Relaxed structures from a DFT study of the etch step (*Ge)2SiCl2 + Cl2(g) → (*Ge)SiCl3 + *GeCl (Cl2 breaking the Si-Ge back bond; once the site has reacted with 1 Cl2; Ge in place of two of the site's Si neighbours) on Si(100)-(2×1), with one Cl on each dimer atom

They can include metastable forms and reference structures, such as a clean host or a free molecule. Learned potentials proposed many of the starting structures, and made any amorphous part.

A slab (Cl8Ge2H16Si54), relaxed in r2SCAN+rVV10 with the first 32 atoms held:
80
Lattice="10.8715 0 0 0 10.8715 0 0 0 22.5" pbc="T T F"
H 0.805 0.805 6.004
H 6.24 0.804 6
H 1.913 1.913 6.004
H 7.35 1.914 6
H 3.523 3.523 6.004
H 8.958 3.522 6
H 4.63 4.63 6.004
H 10.068 4.632 6
H 0.804 6.24 6
H 6.241 6.241 6.004
H 1.914 7.35 6
H 7.348 7.348 6.004
H 3.522 8.958 6
H 8.959 8.959 6.004
H 4.632 10.068 6
H 10.066 10.066 6.004
Si 0 0 6.927
Si 5.436 0 6.927
Si 2.718 2.718 6.927
Si 8.154 2.718 6.927
Si 0 5.436 6.927
Si 5.436 5.436 6.927
Si 2.718 8.154 6.927
Si 8.154 8.154 6.927
Si 4.077 1.359 8.286
Si 9.513 1.359 8.286
Si 1.359 4.077 8.286
Si 6.795 4.077 8.286
Si 4.077 6.795 8.286
Si 9.513 6.795 8.286
Si 1.359 9.513 8.286
Si 6.795 9.513 8.286
Si 8.131 0.022 9.643
Si 5.459 2.695 9.644
Si 10.851 2.74 9.643
Si 8.174 5.415 9.642
Si 2.698 5.456 9.643
Si 0.019 8.135 9.64
Si 5.414 8.174 9.643
Si 2.739 10.851 9.642
Si 1.36 1.36 10.924
Si 4.079 4.074 10.925
Si 6.794 6.793 10.924
Si 9.511 9.514 10.924
Si 6.796 1.358 11.081
Si 9.511 4.076 11.075
Si 1.357 6.797 11.069
Si 4.077 9.514 11.075
Si 10.868 0.005 12.245
Si 2.728 2.709 12.244
Si 5.445 5.425 12.244
Si 8.149 8.157 12.245
Si 8.157 2.717 12.479
Si 10.858 5.452 12.46
Si 2.701 8.167 12.46
Si 5.436 10.868 12.478
Si 9.574 1.288 13.732
Si 4.013 1.419 13.728
Si 6.734 4.14 13.728
Si 9.445 6.865 13.719
Si 6.866 9.451 13.732
Si 1.288 9.58 13.72
Ge 1.409 4.016 13.762
Ge 4.137 6.744 13.761
Si 2.221 0.488 14.942
Si 4.951 3.203 14.95
Si 7.665 5.933 14.943
Si 10.37 8.655 14.935
Si 8.661 10.364 14.941
Si 0.491 2.174 14.971
Si 3.244 4.91 14.999
Si 5.979 7.663 14.97
Cl 0.008 2.652 16.912
Cl 5.474 2.679 16.871
Cl 2.771 5.381 16.943
Cl 8.182 5.416 16.867
Cl 0.006 8.146 16.865
Cl 5.5 8.146 16.912
Cl 2.737 10.843 16.867
Cl 8.17 10.854 16.88

A slab (Cl10Ge2H16Si54), relaxed in r2SCAN+rVV10 with the first 32 atoms held:
82
Lattice="10.8715 0 0 0 10.8715 0 0 0 22.5" pbc="T T F"
H 0.805 0.805 6.004
H 6.24 0.804 6
H 1.913 1.913 6.004
H 7.35 1.914 6
H 3.523 3.523 6.004
H 8.958 3.522 6
H 4.63 4.63 6.004
H 10.068 4.632 6
H 0.804 6.24 6
H 6.241 6.241 6.004
H 1.914 7.35 6
H 7.348 7.348 6.004
H 3.522 8.958 6
H 8.959 8.959 6.004
H 4.632 10.068 6
H 10.066 10.066 6.004
Si 0 0 6.927
Si 5.436 0 6.927
Si 2.718 2.718 6.927
Si 8.154 2.718 6.927
Si 0 5.436 6.927
Si 5.436 5.436 6.927
Si 2.718 8.154 6.927
Si 8.154 8.154 6.927
Si 4.077 1.359 8.286
Si 9.513 1.359 8.286
Si 1.359 4.077 8.286
Si 6.795 4.077 8.286
Si 4.077 6.795 8.286
Si 9.513 6.795 8.286
Si 1.359 9.513 8.286
Si 6.795 9.513 8.286
Si 2.725 0.006 9.625
Si 8.131 0.025 9.637
Si 5.463 2.705 9.645
Si 2.695 5.446 9.642
Si 0.02 8.131 9.635
Si 5.433 8.144 9.626
Si 10.846 2.744 9.663
Si 8.173 5.413 9.669
Si 4.083 4.079 10.935
Si 9.51 9.513 10.907
Si 1.367 1.377 10.954
Si 6.78 6.778 10.973
Si 4.083 9.512 10.973
Si 6.815 1.381 11.073
Si 9.509 4.075 11.126
Si 1.34 6.77 11.06
Si 10.818 0.041 12.235
Si 8.201 8.127 12.249
Si 2.808 2.676 12.281
Si 5.352 5.465 12.313
Si 2.666 8.236 12.337
Si 5.486 10.788 12.361
Si 8.099 2.759 12.548
Si 0.047 5.403 12.525
Si 4.043 1.203 13.646
Si 1.223 9.545 13.633
Ge 4.089 6.97 13.732
Si 6.943 9.487 13.679
Si 9.588 1.346 13.774
Ge 1.581 3.993 13.845
Si 6.579 4.163 13.818
Si 9.442 6.798 13.76
Si 2.218 0.349 14.892
Si 10.353 8.634 14.913
Si 8.718 10.372 14.941
Si 0.579 2.135 15
Si 7.593 5.964 14.981
Si 5.997 7.793 14.951
Si 5.214 2.619 15.071
Si 2.95 5.505 15.21
Cl 6.71 1.959 16.286
Cl 3.632 2.692 16.474
Cl 4.595 5.467 16.54
Cl 1.465 5.934 16.534
Cl 2.7 10.437 16.735
Cl 5.633 8.543 16.832
Cl 8.146 5.513 16.915
Cl 10.742 8.433 16.921
Cl 0.074 2.518 16.959
Cl 8.459 10.562 16.978

A slab (Cl10Ge2H16Si54), relaxed in r2SCAN+rVV10 with the first 32 atoms held:
82
Lattice="10.8715 0 0 0 10.8715 0 0 0 22.5" pbc="T T F"
H 0.805 0.805 6.004
H 6.24 0.804 6
H 1.913 1.913 6.004
H 7.35 1.914 6
H 3.523 3.523 6.004
H 8.958 3.522 6
H 4.63 4.63 6.004
H 10.068 4.632 6
H 0.804 6.24 6
H 6.241 6.241 6.004
H 1.914 7.35 6
H 7.348 7.348 6.004
H 3.522 8.958 6
H 8.959 8.959 6.004
H 4.632 10.068 6
H 10.066 10.066 6.004
Si 0 0 6.927
Si 5.436 0 6.927
Si 2.718 2.718 6.927
Si 8.154 2.718 6.927
Si 0 5.436 6.927
Si 5.436 5.436 6.927
Si 2.718 8.154 6.927
Si 8.154 8.154 6.927
Si 4.077 1.359 8.286
Si 9.513 1.359 8.286
Si 1.359 4.077 8.286
Si 6.795 4.077 8.286
Si 4.077 6.795 8.286
Si 9.513 6.795 8.286
Si 1.359 9.513 8.286
Si 6.795 9.513 8.286
Si 8.132 0.019 9.639
Si 0.009 2.717 9.626
Si 5.45 2.687 9.645
Si 8.152 5.428 9.623
Si 2.704 5.461 9.64
Si 0.024 8.134 9.638
Si 5.405 8.182 9.659
Si 2.739 10.858 9.671
Si 4.067 4.068 10.926
Si 6.777 6.79 10.939
Si 9.516 9.515 10.917
Si 1.371 1.375 10.982
Si 9.516 4.066 10.972
Si 6.776 1.333 11.076
Si 1.387 6.817 11.066
Si 4.077 9.52 11.124
Si 8.105 8.206 12.232
Si 2.679 2.817 12.318
Si 5.48 5.343 12.254
Si 10.796 5.479 12.336
Si 0.035 10.818 12.268
Si 8.243 2.661 12.362
Si 2.755 8.118 12.532
Si 5.397 0.046 12.551
Si 6.927 4.096 13.621
Si 9.464 6.91 13.613
Si 9.563 1.227 13.692
Si 3.966 1.559 13.801
Ge 1.216 4.107 13.768
Ge 4.204 6.594 13.819
Si 6.827 9.447 13.786
Si 1.345 9.566 13.797
Si 7.799 5.898 14.877
Si 10.358 8.636 14.919
Si 2.186 0.563 14.999
Si 0.381 2.184 14.973
Si 5.523 2.893 15.033
Si 6.051 7.573 15.004
Si 8.676 10.32 14.953
Si 2.621 5.392 15.221
Cl 6.24 1.354 16.165
Cl 2.295 7.12 16.288
Cl 5.407 4.381 16.493
Cl 8.547 5.311 16.702
Cl 2.486 4.008 16.774
Cl 2.659 0.067 16.943
Cl 10.519 2.471 16.872
Cl 10.413 8.11 16.91
Cl 5.686 8.042 16.976
Cl 8.522 10.584 16.995

A slab (Cl10Ge2H16Si54), relaxed in r2SCAN+rVV10 with the first 32 atoms held:
82
Lattice="10.8715 0 0 0 10.8715 0 0 0 27.5" pbc="T T F"
H 0.805 0.805 6.004
H 6.24 0.804 6
H 1.913 1.913 6.004
H 7.35 1.914 6
H 3.523 3.523 6.004
H 8.958 3.522 6
H 4.63 4.63 6.004
H 10.068 4.632 6
H 0.804 6.24 6
H 6.241 6.241 6.004
H 1.914 7.35 6
H 7.348 7.348 6.004
H 3.522 8.958 6
H 8.959 8.959 6.004
H 4.632 10.068 6
H 10.066 10.066 6.004
Si 0 0 6.927
Si 5.436 0 6.927
Si 2.718 2.718 6.927
Si 8.154 2.718 6.927
Si 0 5.436 6.927
Si 5.436 5.436 6.927
Si 2.718 8.154 6.927
Si 8.154 8.154 6.927
Si 4.077 1.359 8.286
Si 9.513 1.359 8.286
Si 1.359 4.077 8.286
Si 6.795 4.077 8.286
Si 4.077 6.795 8.286
Si 9.513 6.795 8.286
Si 1.359 9.513 8.286
Si 6.795 9.513 8.286
Si 2.725 0.006 9.625
Si 8.131 0.025 9.637
Si 5.463 2.705 9.645
Si 2.695 5.446 9.642
Si 0.02 8.131 9.635
Si 5.433 8.144 9.626
Si 10.846 2.745 9.663
Si 8.173 5.413 9.669
Si 4.082 4.079 10.935
Si 9.51 9.513 10.908
Si 1.367 1.377 10.954
Si 6.78 6.779 10.973
Si 4.083 9.512 10.972
Si 6.815 1.381 11.073
Si 9.509 4.075 11.127
Si 1.34 6.77 11.06
Si 10.817 0.041 12.236
Si 8.201 8.126 12.25
Si 2.808 2.676 12.282
Si 5.352 5.465 12.312
Si 2.665 8.236 12.337
Si 5.486 10.788 12.361
Si 8.099 2.759 12.548
Si 0.047 5.403 12.526
Si 4.044 1.203 13.647
Si 1.223 9.545 13.633
Ge 4.088 6.97 13.731
Si 6.942 9.486 13.679
Si 9.587 1.346 13.774
Ge 1.58 3.992 13.844
Si 6.579 4.164 13.817
Si 9.442 6.799 13.761
Si 2.219 0.348 14.892
Si 10.352 8.636 14.914
Si 8.716 10.372 14.941
Si 0.579 2.134 15
Si 7.592 5.964 14.982
Si 5.995 7.793 14.951
Si 5.215 2.62 15.072
Si 2.948 5.505 15.208
Cl 6.714 1.968 16.289
Cl 3.633 2.69 16.474
Cl 4.59 5.468 16.541
Cl 1.459 5.937 16.528
Cl 2.701 10.436 16.735
Cl 5.629 8.542 16.832
Cl 8.143 5.516 16.917
Cl 10.742 8.438 16.922
Cl 0.074 2.518 16.96
Cl 8.452 10.56 16.978

A slab (Cl12Ge2H16Si54), relaxed in r2SCAN+rVV10 with the first 32 atoms held:
84
Lattice="10.8715 0 0 0 10.8715 0 0 0 27.5" pbc="T T F"
H 0.805 0.805 6.004
H 6.24 0.804 6
H 1.913 1.913 6.004
H 7.35 1.914 6
H 3.523 3.523 6.004
H 8.958 3.522 6
H 4.63 4.63 6.004
H 10.068 4.632 6
H 0.804 6.24 6
H 6.241 6.241 6.004
H 1.914 7.35 6
H 7.348 7.348 6.004
H 3.522 8.958 6
H 8.959 8.959 6.004
H 4.632 10.068 6
H 10.066 10.066 6.004
Si 0 0 6.927
Si 5.436 0 6.927
Si 2.718 2.718 6.927
Si 8.154 2.718 6.927
Si 0 5.436 6.927
Si 5.436 5.436 6.927
Si 2.718 8.154 6.927
Si 8.154 8.154 6.927
Si 4.077 1.359 8.286
Si 9.513 1.359 8.286
Si 1.359 4.077 8.286
Si 6.795 4.077 8.286
Si 4.077 6.795 8.286
Si 9.513 6.795 8.286
Si 1.359 9.513 8.286
Si 6.795 9.513 8.286
Si 2.725 0.005 9.623
Si 8.132 0.025 9.638
Si 5.464 2.705 9.645
Si 2.695 5.446 9.642
Si 0.02 8.13 9.635
Si 5.434 8.144 9.626
Si 10.845 2.746 9.663
Si 8.171 5.414 9.67
Si 1.366 1.376 10.949
Si 4.084 4.081 10.934
Si 9.511 9.512 10.909
Si 6.78 6.779 10.976
Si 4.084 9.512 10.971
Si 6.816 1.381 11.075
Si 9.507 4.076 11.127
Si 1.338 6.769 11.061
Si 10.818 0.044 12.234
Si 2.81 2.672 12.273
Si 5.347 5.469 12.317
Si 8.205 8.123 12.253
Si 2.667 8.236 12.334
Si 5.488 10.786 12.361
Si 0.045 5.402 12.528
Si 8.098 2.76 12.552
Si 4.049 1.207 13.643
Si 1.226 9.548 13.627
Ge 4.075 6.968 13.741
Si 6.942 9.482 13.679
Si 9.585 1.343 13.777
Ge 1.58 3.981 13.835
Si 6.578 4.171 13.819
Si 9.445 6.799 13.771
Si 2.226 0.35 14.886
Si 10.361 8.642 14.914
Si 8.715 10.367 14.944
Si 0.58 2.128 15.001
Si 7.59 5.966 14.988
Si 5.99 7.791 14.953
Si 5.222 2.624 15.07
Si 2.904 5.511 15.21
Cl 6.731 1.959 16.269
Cl 3.658 2.701 16.482
Cl 1.343 5.889 16.467
Cl 4.496 5.522 16.59
Cl 2.737 10.45 16.732
Cl 5.659 8.546 16.837
Cl 8.128 5.519 16.927
Cl 10.791 8.478 16.917
Cl 0.082 2.5 16.964
Cl 8.457 10.552 16.981
Cl 2.839 7.922 19.078
Cl 2.72 6.133 19.945

A slab (Cl12Ge2H16Si54), relaxed in r2SCAN+rVV10 with the first 32 atoms held:
84
Lattice="10.8715 0 0 0 10.8715 0 0 0 27.5" pbc="T T F"
H 0.805 0.805 6.004
H 6.24 0.804 6
H 1.913 1.913 6.004
H 7.35 1.914 6
H 3.523 3.523 6.004
H 8.958 3.522 6
H 4.63 4.63 6.004
H 10.068 4.632 6
H 0.804 6.24 6
H 6.241 6.241 6.004
H 1.914 7.35 6
H 7.348 7.348 6.004
H 3.522 8.958 6
H 8.959 8.959 6.004
H 4.632 10.068 6
H 10.066 10.066 6.004
Si 0 0 6.927
Si 5.436 0 6.927
Si 2.718 2.718 6.927
Si 8.154 2.718 6.927
Si 0 5.436 6.927
Si 5.436 5.436 6.927
Si 2.718 8.154 6.927
Si 8.154 8.154 6.927
Si 4.077 1.359 8.286
Si 9.513 1.359 8.286
Si 1.359 4.077 8.286
Si 6.795 4.077 8.286
Si 4.077 6.795 8.286
Si 9.513 6.795 8.286
Si 1.359 9.513 8.286
Si 6.795 9.513 8.286
Si 2.724 0.005 9.624
Si 8.131 0.025 9.638
Si 5.464 2.704 9.644
Si 2.695 5.446 9.642
Si 0.019 8.131 9.635
Si 5.432 8.145 9.626
Si 10.846 2.744 9.664
Si 8.174 5.413 9.668
Si 4.083 4.078 10.933
Si 9.511 9.513 10.91
Si 1.367 1.375 10.954
Si 6.783 6.78 10.97
Si 4.081 9.512 10.972
Si 6.815 1.381 11.074
Si 9.508 4.076 11.127
Si 1.339 6.77 11.061
Si 10.817 0.041 12.24
Si 2.811 2.67 12.28
Si 5.356 5.466 12.306
Si 8.202 8.125 12.251
Si 2.663 8.238 12.337
Si 5.484 10.788 12.361
Si 8.098 2.76 12.549
Si 0.046 5.404 12.527
Si 1.221 9.545 13.64
Si 4.046 1.201 13.654
Ge 4.092 6.969 13.72
Si 6.941 9.487 13.677
Si 9.585 1.348 13.777
Ge 1.582 3.987 13.837
Si 6.576 4.167 13.816
Si 9.442 6.8 13.766
Si 2.216 0.35 14.899
Si 5.991 7.795 14.948
Si 10.348 8.638 14.922
Si 8.712 10.374 14.942
Si 0.578 2.138 15.002
Si 7.588 5.966 14.983
Si 5.216 2.625 15.076
Si 2.945 5.508 15.19
Cl 6.725 1.995 16.294
Cl 3.637 2.687 16.48
Cl 4.564 5.476 16.548
Cl 1.434 5.966 16.471
Cl 2.685 10.439 16.746
Cl 5.615 8.545 16.827
Cl 8.131 5.527 16.924
Cl 10.724 8.446 16.934
Cl 0.079 2.538 16.96
Cl 8.437 10.565 16.976
Cl 10.666 5.709 19.579
Cl 1.264 6.985 19.994

A slab (Cl12Ge2H16Si54), relaxed in r2SCAN+rVV10 with the first 32 atoms held:
84
Lattice="10.8715 0 0 0 10.8715 0 0 0 27.5" pbc="T T F"
H 0.805 0.805 6.004
H 6.24 0.804 6
H 1.913 1.913 6.004
H 7.35 1.914 6
H 3.523 3.523 6.004
H 8.958 3.522 6
H 4.63 4.63 6.004
H 10.068 4.632 6
H 0.804 6.24 6
H 6.241 6.241 6.004
H 1.914 7.35 6
H 7.348 7.348 6.004
H 3.522 8.958 6
H 8.959 8.959 6.004
H 4.632 10.068 6
H 10.066 10.066 6.004
Si 0 0 6.927
Si 5.436 0 6.927
Si 2.718 2.718 6.927
Si 8.154 2.718 6.927
Si 0 5.436 6.927
Si 5.436 5.436 6.927
Si 2.718 8.154 6.927
Si 8.154 8.154 6.927
Si 4.077 1.359 8.286
Si 9.513 1.359 8.286
Si 1.359 4.077 8.286
Si 6.795 4.077 8.286
Si 4.077 6.795 8.286
Si 9.513 6.795 8.286
Si 1.359 9.513 8.286
Si 6.795 9.513 8.286
Si 2.724 0.006 9.624
Si 8.131 0.025 9.638
Si 5.464 2.704 9.643
Si 2.695 5.446 9.643
Si 0.019 8.131 9.635
Si 5.432 8.146 9.627
Si 10.846 2.744 9.665
Si 8.175 5.413 9.667
Si 4.083 4.077 10.933
Si 9.51 9.512 10.91
Si 1.367 1.374 10.956
Si 6.785 6.78 10.968
Si 4.079 9.514 10.973
Si 6.814 1.381 11.074
Si 9.508 4.077 11.127
Si 1.338 6.771 11.061
Si 10.817 0.038 12.24
Si 2.812 2.67 12.281
Si 5.359 5.465 12.302
Si 8.202 8.125 12.252
Si 2.661 8.239 12.339
Si 5.482 10.79 12.362
Si 8.096 2.761 12.549
Si 0.045 5.405 12.528
Si 1.218 9.544 13.644
Si 4.045 1.202 13.657
Ge 4.097 6.968 13.713
Si 6.94 9.487 13.676
Si 9.585 1.349 13.774
Ge 1.58 3.988 13.835
Si 6.574 4.166 13.816
Si 9.442 6.801 13.77
Si 2.214 0.351 14.899
Si 5.991 7.795 14.948
Si 10.342 8.642 14.929
Si 8.707 10.379 14.941
Si 0.575 2.139 15
Si 7.586 5.966 14.982
Si 5.21 2.629 15.081
Si 2.946 5.513 15.179
Cl 6.717 2.014 16.306
Cl 1.43 6.014 16.436
Cl 3.625 2.688 16.481
Cl 4.552 5.476 16.55
Cl 2.684 10.435 16.744
Cl 5.614 8.542 16.827
Cl 8.121 5.513 16.925
Cl 10.699 8.454 16.947
Cl 0.065 2.549 16.951
Cl 8.422 10.574 16.973
Cl 10.693 5.273 19.416
Cl 1.647 4.582 19.81

A slab (Cl12Ge2H16Si54), relaxed in r2SCAN+rVV10 with the first 32 atoms held:
84
Lattice="10.8715 0 0 0 10.8715 0 0 0 27.5" pbc="T T F"
H 0.805 0.805 6.004
H 6.24 0.804 6
H 1.913 1.913 6.004
H 7.35 1.914 6
H 3.523 3.523 6.004
H 8.958 3.522 6
H 4.63 4.63 6.004
H 10.068 4.632 6
H 0.804 6.24 6
H 6.241 6.241 6.004
H 7.348 7.348 6.004
H 1.914 7.35 6
H 3.522 8.958 6
H 8.959 8.959 6.004
H 4.632 10.068 6
H 10.066 10.066 6.004
Si 0 0 6.927
Si 5.436 0 6.927
Si 2.718 2.718 6.927
Si 8.154 2.718 6.927
Si 0 5.436 6.927
Si 5.436 5.436 6.927
Si 2.718 8.154 6.927
Si 8.154 8.154 6.927
Si 4.077 1.359 8.286
Si 9.513 1.359 8.286
Si 1.359 4.077 8.286
Si 6.795 4.077 8.286
Si 4.077 6.795 8.286
Si 9.513 6.795 8.286
Si 1.359 9.513 8.286
Si 6.795 9.513 8.286
Si 8.146 0.022 9.638
Si 10.858 2.725 9.631
Si 8.101 5.448 9.628
Si 2.711 5.46 9.647
Si 0.056 8.126 9.64
Si 5.409 8.153 9.642
Si 5.46 2.712 9.65
Si 2.745 10.846 9.668
Si 9.565 9.53 10.896
Si 1.398 1.403 10.965
Si 9.416 4.044 10.951
Si 4.129 4.14 10.955
Si 6.74 6.801 11.001
Si 6.784 1.345 11.061
Si 1.407 6.802 11.091
Si 4.056 9.43 11.084
Si 10.738 5.443 12.234
Si 8.179 8.195 12.195
Si 2.819 2.778 12.279
Si 0.06 10.865 12.255
Si 5.39 5.459 12.434
Si 5.449 10.786 12.398
Si 8.138 2.713 12.452
Si 2.768 8.098 12.617
Si 4.036 1.297 13.639
Ge 1.143 3.959 13.551
Si 9.459 6.848 13.602
Si 9.569 1.273 13.669
Si 6.954 9.505 13.69
Si 6.767 4.138 13.776
Si 1.324 9.557 13.778
Ge 4.219 6.783 14.152
Si 2.209 0.531 14.944
Si 0.443 2.152 14.915
Si 7.792 5.919 14.947
Si 10.366 8.597 14.878
Si 8.763 10.367 14.919
Si 5.297 2.722 14.961
Cl 1.263 5.658 15.031
Si 6.247 7.766 15.036
Cl 3.593 3.545 15.84
Cl 6.296 1.82 16.485
Si 3.529 6.247 16.532
Cl 0.071 2.789 16.818
Cl 8.559 5.311 16.752
Cl 10.671 8.082 16.841
Cl 3.134 8.246 16.823
Cl 8.803 0.011 16.917
Cl 2.69 0.404 16.94
Cl 6.35 8.688 16.884
Cl 5.349 5.722 17.385
Cl 2.272 5.44 17.968
